Relaxed structures from a DFT study of 4H-SiC (P63mc) with Ge on 2.78% of the C sites (1.3×10²¹ cm⁻³); periodic array of neutral dopants, site beside 4 Si (quasi-cubic), at the undoped r2SCAN lattice

They can include metastable forms, forms that only their symmetry keeps from distorting, and reference structures, such as a clean host or a free molecule. Many lattices were held, and may come from another functional.

A doped cell (35 C, 1 Ge and 36 Si atoms), relaxed in r2SCAN on the undoped crystal's lattice:
72
Lattice="9.2335 0 0 -4.6167 7.9964 0 0 0 10.0772" pbc="T T T"
Si 3.078 0.003 0.011
Si -1.539 2.664 0.004
Si 1.541 2.664 0.011
Si 4.614 2.664 0.011
Si -3.079 5.331 0.004
Si 0.001 5.331 0.004
C 0.036 0.021 1.814
C 6.12 0.021 1.814
C 3.078 5.29 1.814
C 3.078 0.002 1.89
C 1.54 2.665 1.89
C 4.615 2.665 1.89
C 7.695 2.663 1.896
C 0.002 5.332 1.896
C 6.153 5.332 1.896
Si 3.078 7.108 2.236
Si 0.006 1.774 2.514
Si 3.078 1.777 2.521
Si 6.15 1.774 2.514
Si -1.539 4.442 2.525
Si 1.545 4.439 2.514
Si 4.611 4.439 2.514
Si -3.078 7.115 2.514
Si 0 7.115 2.514
C 0.027 1.819 4.413
C 3.078 1.777 4.417
C 6.129 1.819 4.413
C -1.539 4.442 4.415
C 1.516 4.399 4.413
C 4.64 4.399 4.413
C -3.028 7.11 4.413
C -0.049 7.11 4.413
Ge 3.078 7.108 4.404
Si -1.539 2.665 5.037
Si 1.537 2.666 5.038
Si 4.618 2.666 5.038
Si -3.078 5.331 5.037
Si 0 5.331 5.037
Si -1.539 7.995 5.038
Si 0.206 0.119 5.139
Si 5.95 0.119 5.139
Si 3.078 5.093 5.139
C 3.078 0.002 6.93
C -1.539 2.667 6.924
C 1.541 2.665 6.93
C 4.615 2.665 6.93
C -3.076 5.33 6.924
C -0.002 5.33 6.924
C 0.037 0.021 6.995
C 6.119 0.021 6.995
C 3.078 5.288 6.995
Si 1.563 0.903 7.592
Si 4.592 0.903 7.592
Si 7.695 0.898 7.561
Si 3.078 3.526 7.592
Si 0.002 3.553 7.56
Si 6.154 3.553 7.56
Si -1.539 6.221 7.56
Si 1.53 6.215 7.561
Si 4.625 6.215 7.561
C 7.695 0.893 9.446
C 1.535 6.217 9.446
C 4.621 6.217 9.446
C 1.562 0.902 9.456
C 4.593 0.902 9.456
C 3.078 3.527 9.456
C 0.001 3.553 9.458
C 6.154 3.553 9.458
C -1.539 6.221 9.458
Si 0.024 0.014 10.032
Si 6.132 0.014 10.032
Si 3.078 5.304 10.032

A doped cell (35 C, 1 Ge and 36 Si atoms), relaxed in r2SCAN on the undoped crystal's lattice:
72
Lattice="9.2335 0 0 -4.6167 7.9964 0 0 0 10.0772" pbc="T T T"
Si 4.618 2.664 0.01
Si 0.001 5.33 0.001
C 3.127 0.003 1.885
C 6.109 0.002 1.885
C 1.567 2.704 1.884
C 4.618 2.664 1.897
C 7.669 2.704 1.885
C 0.001 5.33 1.888
C 3.058 5.286 1.885
C 6.178 5.287 1.884
Ge -4.616 7.995 1.852
Si 3.079 1.776 2.526
Si 6.156 1.776 2.526
Si -1.545 4.437 2.51
Si 1.547 4.437 2.509
Si 4.618 4.441 2.526
Si 0.001 7.115 2.51
Si 0.001 2.009 2.61
Si -2.875 6.99 2.61
Si 2.877 6.99 2.61
C 3.075 1.774 4.422
C 6.16 1.774 4.422
C -1.536 4.442 4.405
C 1.538 4.442 4.405
C 4.618 4.446 4.422
C 0.001 7.105 4.405
C 0.001 1.82 4.474
C -3.038 7.085 4.474
C 3.041 7.085 4.474
Si 4.618 2.664 5.04
Si 0.001 5.33 5.033
Si -4.616 7.995 5.011
Si -1.546 2.682 5.057
Si 1.548 2.682 5.056
Si -3.065 5.314 5.056
Si 3.067 5.314 5.056
Si -1.518 7.993 5.056
Si 1.52 7.993 5.057
C -1.546 2.68 6.925
C 1.548 2.681 6.925
C 4.618 2.664 6.93
C -3.067 5.315 6.925
C 0.001 5.33 6.925
C 3.069 5.315 6.925
C -4.616 7.995 6.91
C -1.52 7.994 6.925
C 1.522 7.994 6.925
Si 1.565 0.902 7.51
Si 7.671 0.902 7.51
Si 4.618 6.19 7.51
Si 4.618 0.892 7.57
Si 0.001 3.554 7.557
Si 3.083 3.55 7.57
Si 6.152 3.55 7.57
Si -1.537 6.218 7.557
Si 1.539 6.217 7.557
C 1.578 0.909 9.376
C 7.658 0.909 9.376
C 4.618 6.175 9.376
C 4.618 0.89 9.459
C 0.001 3.553 9.451
C 3.081 3.552 9.459
C 6.155 3.552 9.459
C -1.538 6.218 9.451
C 1.54 6.218 9.451
Si -4.615 7.995 9.772
Si -1.538 2.664 10.07
Si 1.54 2.664 10.07
Si -3.077 5.33 10.071
Si 3.079 5.33 10.07
Si -1.538 7.995 10.07
Si 1.54 7.995 10.071
